Relaxed structures from a DFT study of Sb on Si's site at the Lomer edge dislocation in Si (Fd-3m)

They can include metastable forms and reference structures, such as a clean host or a free molecule. Learned potentials proposed many of the starting structures, and made any amorphous part.

The defect in the dipole's cell (SbSi559, charge +1), relaxed in r2SCAN:
560
Lattice="19.118 -19.3038 -1.9265 19.1181 19.3038 1.9234 0 0 15.3992" pbc="T T T"
Si 19.201 -17.248 -0.001
Si 21.217 -15.868 -0.002
Si 17.395 -15.837 -0.001
Si 15.892 -11.678 -0.001
Si 19.625 -11.741 -0.002
Si 23.461 -11.742 0.001
Si 12.126 -11.553 -0.001
Si 25.441 -10.384 0.007
Si 10.194 -10.289 -0.001
Si 14.049 -10.291 -0.001
Si 17.781 -10.319 -0.001
Si 21.548 -10.348 -0.001
Si 8.274 -6.472 -0.001
Si 12.114 -6.472 -0.001
Si 15.823 -6.31 -0.001
Si 19.525 -6.195 -0.002
Si 23.388 -6.169 0
Si 27.34 -6.031 0.004
Si 31.284 -6.031 0.004
Si 10.194 -5.238 -0.001
Si 6.491 -5.023 -0.001
Si 13.896 -5.022 -0.001
Si 17.574 -4.815 -0.002
Si 21.388 -4.806 -0.001
Si 25.278 -4.739 0.004
Si 33.347 -4.74 0.004
Si 29.312 -4.572 0.033
Si 9.003 -1.245 -0.001
Si 11.384 -1.246 -0.001
Si 5.412 -0.766 0
Si 14.974 -0.766 -0.001
Si 1.544 -0.71 0.001
Si 18.844 -0.709 -0.001
Si 22.715 -0.663 0.001
Si 35.91 -0.663 0
Si 26.645 -0.519 0.018
Si 31.98 -0.518 0.018
Si 18.853 -18.592 1.923
Si 17.581 -14.481 1.923
Si 21.393 -14.499 1.924
Si 19.532 -13.106 1.923
Si 23.393 -13.141 1.925
Si 15.827 -12.99 1.924
Si 10.194 -9.01 1.924
Si 14.049 -9.008 1.924
Si 17.78 -8.983 1.923
Si 21.547 -8.957 1.923
Si 25.444 -8.936 1.923
Si 29.312 -8.928 1.923
Si 8.262 -7.746 1.924
Si 12.125 -7.745 1.924
Si 15.892 -7.622 1.924
Si 19.624 -7.562 1.923
Si 23.465 -7.571 1.924
Si 27.374 -7.486 1.926
Si 10.194 -3.993 1.924
Si 6.584 -3.723 1.924
Si 13.804 -3.722 1.924
Si 17.385 -3.46 1.923
Si 21.21 -3.436 1.924
Si 25.156 -3.337 1.926
Si 33.469 -3.338 1.926
Si 29.313 -3.096 1.94
Si 8.505 -2.478 1.924
Si 11.882 -2.478 1.924
Si 4.988 -2.099 1.925
Si 15.399 -2.098 1.923
Si 19.193 -2.053 1.924
Si 23.049 -2.018 1.924
Si 35.575 -2.018 1.923
Si 27.049 -1.888 1.927
Si 31.576 -1.889 1.927
Si 7.939 1.893 1.924
Si 12.448 1.893 1.924
Si 3.939 2.02 1.925
Si 16.449 2.02 1.924
Si 20.306 2.056 1.924
Si 24.099 2.109 1.927
Si 34.527 2.11 1.926
Si 27.624 2.486 1.924
Si 31.002 2.486 1.926
Si 10.193 3.107 1.925
Si 6.044 3.34 1.925
Si 14.343 3.339 1.925
Si 18.289 3.436 1.924
Si 22.112 3.466 1.925
Si 25.7 3.727 1.923
Si 32.925 3.728 1.923
Si 29.313 3.999 1.924
Si 8.255 7.476 1.925
Si 12.133 7.476 1.926
Si 16.045 7.561 1.928
Si 19.882 7.562 1.924
Si 23.614 7.625 1.923
Si 27.381 7.75 1.923
Si 10.194 8.918 1.93
Si 14.065 8.92 1.934
Si 17.958 8.954 1.926
Si 21.725 8.985 1.924
Si 25.457 9.012 1.923
Si 23.683 12.993 1.923
Si 16.119 13.134 1.927
Si 19.98 13.108 1.924
Si 18.118 14.498 1.925
Si 21.931 14.488 1.924
Si 19.2 -17.249 3.848
Si 21.216 -15.869 3.847
Si 17.395 -15.837 3.847
Si 15.893 -11.678 3.848
Si 19.626 -11.74 3.848
Si 23.466 -11.735 3.847
Si 12.126 -11.552 3.848
Si 25.448 -10.372 3.847
Si 10.194 -10.289 3.849
Si 14.05 -10.291 3.849
Si 17.782 -10.318 3.848
Si 21.549 -10.347 3.847
Si 8.273 -6.472 3.849
Si 12.114 -6.471 3.849
Si 15.824 -6.31 3.848
Si 19.526 -6.195 3.848
Si 23.392 -6.167 3.847
Si 27.347 -6.032 3.848
Si 31.278 -6.032 3.847
Si 10.193 -5.238 3.849
Si 6.491 -5.023 3.849
Si 13.896 -5.023 3.849
Si 17.575 -4.815 3.848
Si 21.39 -4.807 3.848
Si 25.283 -4.739 3.847
Si 33.342 -4.74 3.848
Si 29.312 -4.572 3.847
Si 9.003 -1.246 3.849
Si 11.384 -1.246 3.849
Si 5.412 -0.767 3.849
Si 14.974 -0.766 3.848
Si 1.543 -0.71 3.85
Si 18.845 -0.71 3.848
Si 22.717 -0.664 3.848
Si 35.907 -0.663 3.847
Si 26.658 -0.534 3.847
Si 31.968 -0.534 3.847
Si 7.546 0.543 3.849
Si 12.841 0.543 3.849
Si 3.606 0.667 3.85
Si 16.782 0.667 3.848
Si 20.653 0.712 3.848
Si 24.523 0.772 3.848
Si 34.103 0.773 3.847
Si 28.122 1.25 3.846
Si 30.504 1.249 3.848
Si 10.194 4.567 3.85
Si 6.168 4.737 3.849
Si 14.219 4.737 3.85
Si 18.114 4.805 3.85
Si 21.927 4.821 3.849
Si 25.608 5.029 3.848
Si 33.016 5.029 3.847
Si 29.313 5.246 3.848
Si 19.975 6.197 3.849
Si 23.68 6.314 3.848
Si 27.391 6.477 3.848
Si 31.234 6.478 3.847
Si 17.959 10.345 3.85
Si 21.725 10.321 3.848
Si 25.457 10.295 3.848
Si 14.062 10.367 3.85
Si 19.881 11.741 3.849
Si 23.614 11.682 3.848
Si 22.12 15.843 3.849
Si 18.296 15.868 3.85
Si 20.312 17.251 3.848
Si 8.232 6.03 3.851
Si 12.156 6.03 3.851
Si 16.112 6.162 3.852
Si 16.041 11.732 3.851
Si 12.132 11.818 3.852
Si 18.854 -18.592 5.773
Si 17.579 -14.483 5.772
Si 21.392 -14.499 5.771
Si 19.531 -13.107 5.772
Si 23.393 -13.141 5.769
Si 15.827 -12.99 5.773
Si 10.194 -9.01 5.774
Si 14.049 -9.008 5.773
Si 17.78 -8.983 5.773
Si 21.547 -8.957 5.772
Si 25.444 -8.936 5.772
Si 29.312 -8.928 5.772
Si 8.262 -7.746 5.774
Si 12.125 -7.745 5.774
Si 15.892 -7.621 5.773
Si 19.624 -7.562 5.772
Si 23.465 -7.571 5.771
Si 27.374 -7.486 5.769
Si 10.193 -3.993 5.774
Si 6.584 -3.723 5.774
Si 13.804 -3.722 5.773
Si 17.385 -3.46 5.772
Si 21.21 -3.436 5.771
Si 25.156 -3.337 5.768
Si 33.469 -3.338 5.769
Si 29.313 -3.096 5.753
Si 8.505 -2.478 5.774
Si 11.882 -2.479 5.774
Si 4.988 -2.099 5.774
Si 15.399 -2.098 5.773
Si 19.193 -2.053 5.773
Si 23.049 -2.018 5.771
Si 35.575 -2.018 5.771
Si 27.049 -1.888 5.767
Si 31.576 -1.888 5.767
Si 7.939 1.892 5.774
Si 12.448 1.892 5.774
Si 3.938 2.02 5.774
Si 16.449 2.02 5.773
Si 20.307 2.055 5.772
Si 24.099 2.109 5.769
Si 34.527 2.11 5.767
Si 27.624 2.486 5.768
Si 31.002 2.486 5.77
Si 10.193 3.106 5.774
Si 6.044 3.34 5.774
Si 14.343 3.339 5.774
Si 18.29 3.435 5.773
Si 22.112 3.465 5.772
Si 25.7 3.727 5.772
Si 32.925 3.728 5.771
Si 29.313 3.999 5.771
Si 8.256 7.48 5.774
Si 12.132 7.48 5.774
Si 16.04 7.568 5.774
Si 19.881 7.563 5.774
Si 23.613 7.626 5.772
Si 27.381 7.751 5.773
Si 10.194 8.923 5.774
Si 14.058 8.931 5.774
Si 17.957 8.955 5.774
Si 21.724 8.986 5.773
Si 25.456 9.012 5.773
Si 23.682 12.994 5.773
Si 16.115 13.136 5.774
Si 19.979 13.108 5.773
Si 18.116 14.497 5.774
Si 21.93 14.487 5.773
Si 19.2 -17.248 7.697
Si 21.216 -15.868 7.697
Si 17.393 -15.838 7.697
Si 15.892 -11.679 7.698
Si 19.625 -11.741 7.697
Si 23.461 -11.742 7.694
Si 12.126 -11.553 7.698
Si 25.441 -10.384 7.687
Si 10.194 -10.29 7.699
Si 14.049 -10.291 7.698
Si 17.781 -10.319 7.698
Si 21.547 -10.348 7.695
Si 8.274 -6.472 7.699
Si 12.114 -6.471 7.698
Si 15.823 -6.31 7.698
Si 19.525 -6.195 7.697
Si 23.388 -6.168 7.694
Si 27.341 -6.03 7.69
Si 31.284 -6.031 7.691
Si 10.194 -5.237 7.699
Si 6.491 -5.023 7.699
Si 13.896 -5.022 7.698
Si 17.574 -4.815 7.697
Si 21.388 -4.806 7.696
Si 25.278 -4.739 7.69
Si 33.347 -4.74 7.691
Si 29.312 -4.571 7.66
Si 9.003 -1.246 7.698
Si 11.384 -1.246 7.699
Si 5.412 -0.767 7.699
Si 14.974 -0.766 7.698
Si 1.544 -0.71 7.699
Si 18.844 -0.71 7.697
Si 22.715 -0.664 7.695
Si 35.91 -0.663 7.694
Si 26.645 -0.519 7.677
Si 31.98 -0.519 7.677
Si 7.546 0.543 7.699
Si 12.84 0.543 7.698
Si 3.606 0.667 7.699
Si 16.781 0.667 7.698
Si 20.652 0.712 7.697
Si 24.514 0.779 7.693
Si 34.111 0.78 7.691
Si 28.121 1.254 7.694
Si 30.504 1.254 7.695
Si 10.194 4.567 7.698
Si 6.168 4.737 7.698
Si 14.219 4.737 7.698
Si 18.114 4.805 7.697
Si 21.928 4.82 7.698
Si 25.608 5.028 7.696
Si 33.017 5.029 7.696
Si 29.313 5.244 7.696
Si 8.232 6.03 7.697
Si 12.156 6.03 7.697
Si 16.112 6.162 7.696
Si 19.976 6.196 7.698
Si 23.68 6.314 7.697
Si 27.391 6.476 7.697
Si 31.234 6.477 7.696
Si 17.959 10.345 7.698
Si 21.726 10.32 7.698
Si 25.457 10.295 7.698
Si 14.062 10.367 7.698
Si 16.041 11.732 7.697
Si 19.881 11.741 7.698
Si 23.614 11.682 7.698
Si 12.132 11.817 7.696
Si 22.12 15.843 7.698
Si 18.296 15.868 7.697
Si 20.312 17.251 7.698
Si 29.313 -2.973 9.467
Si 18.853 -18.591 9.623
Si 17.579 -14.483 9.623
Si 21.392 -14.498 9.622
Si 19.531 -13.107 9.622
Si 23.394 -13.14 9.621
Si 15.826 -12.99 9.623
Si 10.194 -9.01 9.623
Si 14.048 -9.008 9.623
Si 17.779 -8.984 9.623
Si 21.543 -8.959 9.621
Si 25.427 -8.957 9.612
Si 29.312 -8.944 9.622
Si 8.262 -7.746 9.624
Si 12.125 -7.745 9.623
Si 15.891 -7.622 9.623
Si 19.621 -7.562 9.622
Si 23.459 -7.572 9.618
Si 27.357 -7.521 9.587
Si 10.194 -3.992 9.624
Si 6.584 -3.723 9.624
Si 13.803 -3.722 9.623
Si 17.384 -3.46 9.622
Si 21.208 -3.436 9.621
Si 25.151 -3.34 9.611
Si 33.474 -3.341 9.612
Si 8.505 -2.478 9.623
Si 11.882 -2.478 9.624
Si 4.989 -2.099 9.624
Si 15.398 -2.098 9.623
Si 19.192 -2.052 9.622
Si 23.045 -2.015 9.621
Si 35.579 -2.015 9.62
Si 27.02 -1.856 9.604
Si 31.604 -1.857 9.604
Si 7.939 1.893 9.623
Si 12.448 1.892 9.623
Si 3.938 2.02 9.624
Si 16.45 2.02 9.623
Si 20.307 2.055 9.622
Si 24.101 2.107 9.621
Si 34.524 2.108 9.62
Si 27.623 2.487 9.618
Si 31.003 2.486 9.62
Si 10.193 3.106 9.623
Si 6.044 3.34 9.623
Si 14.343 3.339 9.623
Si 18.29 3.436 9.623
Si 22.113 3.465 9.623
Si 25.7 3.728 9.622
Si 32.925 3.729 9.621
Si 29.313 3.999 9.621
Si 8.255 7.476 9.622
Si 12.133 7.476 9.622
Si 16.045 7.561 9.62
Si 19.882 7.562 9.623
Si 23.614 7.625 9.622
Si 27.381 7.75 9.622
Si 10.194 8.918 9.618
Si 14.065 8.92 9.614
Si 17.958 8.954 9.622
Si 21.725 8.985 9.622
Si 25.457 9.012 9.622
Si 23.683 12.993 9.622
Si 16.119 13.134 9.621
Si 19.98 13.108 9.623
Si 18.118 14.498 9.622
Si 21.931 14.488 9.623
Si 19.2 -17.248 11.548
Si 21.216 -15.868 11.547
Si 17.393 -15.838 11.548
Si 15.892 -11.679 11.548
Si 19.625 -11.741 11.547
Si 23.463 -11.739 11.547
Si 12.126 -11.554 11.548
Si 25.444 -10.38 11.547
Si 10.194 -10.289 11.548
Si 14.049 -10.291 11.548
Si 17.781 -10.319 11.548
Si 21.548 -10.348 11.547
Si 8.274 -6.472 11.549
Si 12.113 -6.472 11.548
Si 15.82 -6.311 11.548
Si 19.517 -6.197 11.547
Si 23.363 -6.175 11.547
Si 27.185 -6.158 11.547
Si 31.439 -6.158 11.547
Si 10.194 -5.237 11.549
Si 6.493 -5.023 11.549
Si 13.895 -5.022 11.548
Si 17.569 -4.815 11.547
Si 21.374 -4.805 11.547
Si 25.234 -4.729 11.547
Si 33.391 -4.73 11.547
Sb 29.312 -4.569 11.547
Si 9.003 -1.245 11.548
Si 11.384 -1.246 11.549
Si 5.412 -0.767 11.549
Si 14.974 -0.766 11.548
Si 1.542 -0.71 11.549
Si 18.845 -0.71 11.548
Si 22.717 -0.664 11.548
Si 35.907 -0.663 11.546
Si 26.659 -0.522 11.547
Si 31.966 -0.522 11.547
Si 7.546 0.543 11.549
Si 12.841 0.543 11.548
Si 3.605 0.667 11.549
Si 16.782 0.668 11.548
Si 20.652 0.713 11.547
Si 24.519 0.775 11.548
Si 34.106 0.777 11.546
Si 28.122 1.259 11.546
Si 30.503 1.259 11.547
Si 10.194 4.567 11.548
Si 6.167 4.737 11.548
Si 14.22 4.736 11.548
Si 18.114 4.806 11.548
Si 21.928 4.819 11.548
Si 25.608 5.028 11.547
Si 33.016 5.028 11.547
Si 29.313 5.243 11.547
Si 8.231 6.029 11.547
Si 12.156 6.028 11.547
Si 16.112 6.163 11.548
Si 19.976 6.196 11.548
Si 23.68 6.313 11.547
Si 27.391 6.476 11.547
Si 31.233 6.477 11.546
Si 14.079 10.346 11.539
Si 17.964 10.343 11.547
Si 21.728 10.32 11.547
Si 25.458 10.294 11.547
Si 16.047 11.73 11.544
Si 19.884 11.741 11.547
Si 23.615 11.682 11.547
Si 12.149 11.783 11.514
Si 22.121 15.843 11.548
Si 18.298 15.868 11.546
Si 20.314 17.252 11.547
Si 18.855 -18.591 13.473
Si 17.579 -14.483 13.473
Si 21.393 -14.498 13.472
Si 19.531 -13.107 13.472
Si 23.394 -13.14 13.473
Si 15.826 -12.99 13.473
Si 10.194 -9.01 13.473
Si 14.048 -9.008 13.473
Si 17.779 -8.984 13.473
Si 21.543 -8.959 13.473
Si 25.427 -8.957 13.482
Si 29.312 -8.944 13.472
Si 8.263 -7.746 13.474
Si 12.125 -7.746 13.473
Si 15.891 -7.622 13.473
Si 19.621 -7.562 13.473
Si 23.459 -7.572 13.476
Si 27.357 -7.521 13.507
Si 10.193 -3.992 13.474
Si 6.584 -3.722 13.474
Si 13.803 -3.722 13.473
Si 17.384 -3.46 13.473
Si 21.208 -3.436 13.474
Si 25.151 -3.34 13.482
Si 33.474 -3.341 13.483
Si 8.505 -2.478 13.473
Si 11.882 -2.478 13.474
Si 4.989 -2.099 13.474
Si 15.398 -2.098 13.473
Si 19.192 -2.052 13.473
Si 23.045 -2.015 13.474
Si 35.579 -2.015 13.473
Si 27.02 -1.856 13.49
Si 31.605 -1.856 13.49
Si 7.939 1.893 13.473
Si 12.448 1.893 13.473
Si 3.938 2.02 13.474
Si 16.45 2.02 13.473
Si 20.307 2.055 13.473
Si 24.101 2.107 13.474
Si 34.524 2.108 13.472
Si 27.623 2.487 13.474
Si 31.003 2.486 13.475
Si 10.193 3.106 13.473
Si 6.044 3.34 13.473
Si 14.343 3.339 13.474
Si 18.289 3.436 13.473
Si 22.113 3.465 13.473
Si 25.7 3.728 13.473
Si 32.925 3.729 13.472
Si 29.313 3.999 13.473
Si 8.254 7.474 13.473
Si 12.134 7.474 13.473
Si 16.043 7.563 13.474
Si 19.882 7.562 13.473
Si 23.614 7.625 13.472
Si 27.381 7.75 13.472
Si 10.194 8.912 13.474
Si 14.061 8.923 13.473
Si 17.958 8.954 13.473
Si 21.725 8.985 13.472
Si 25.457 9.012 13.472
Si 23.686 12.993 13.472
Si 16.144 13.127 13.474
Si 19.989 13.106 13.473
Si 18.132 14.499 13.473
Si 21.936 14.488 13.473
Si 29.312 -2.973 13.627
Si 7.546 0.543 15.399
Si 12.84 0.543 15.398
Si 3.606 0.667 15.399
Si 16.781 0.668 15.398
Si 20.651 0.713 15.398
Si 24.514 0.779 15.403
Si 34.111 0.78 15.402
Si 28.121 1.254 15.398
Si 30.504 1.254 15.4
Si 10.194 4.567 15.399
Si 6.168 4.737 15.399
Si 14.22 4.736 15.399
Si 18.114 4.806 15.398
Si 21.928 4.82 15.398
Si 25.608 5.028 15.398
Si 33.017 5.028 15.397
Si 29.313 5.244 15.398
Si 8.231 6.029 15.4
Si 12.156 6.028 15.4
Si 16.111 6.163 15.399
Si 19.976 6.196 15.398
Si 23.68 6.313 15.397
Si 27.391 6.476 15.397
Si 31.234 6.477 15.397
Si 14.079 10.346 15.408
Si 17.964 10.343 15.4
Si 21.727 10.32 15.398
Si 25.458 10.295 15.397
Si 16.047 11.73 15.403
Si 19.884 11.741 15.399
Si 23.615 11.682 15.397
Si 12.149 11.783 15.433
Si 22.121 15.843 15.398
Si 18.298 15.868 15.4
Si 20.314 17.252 15.398
